Relaxed crystal structures

Zr6N (P-31m), relaxed in r2SCAN:
{"group": "P-31m", "cell": {"a": 5.686, "c": 5.177}, "sites": [["Zr", "6k", 0.3255, 0, 0.2494], ["N", "1a", 0, 0, 0]]}
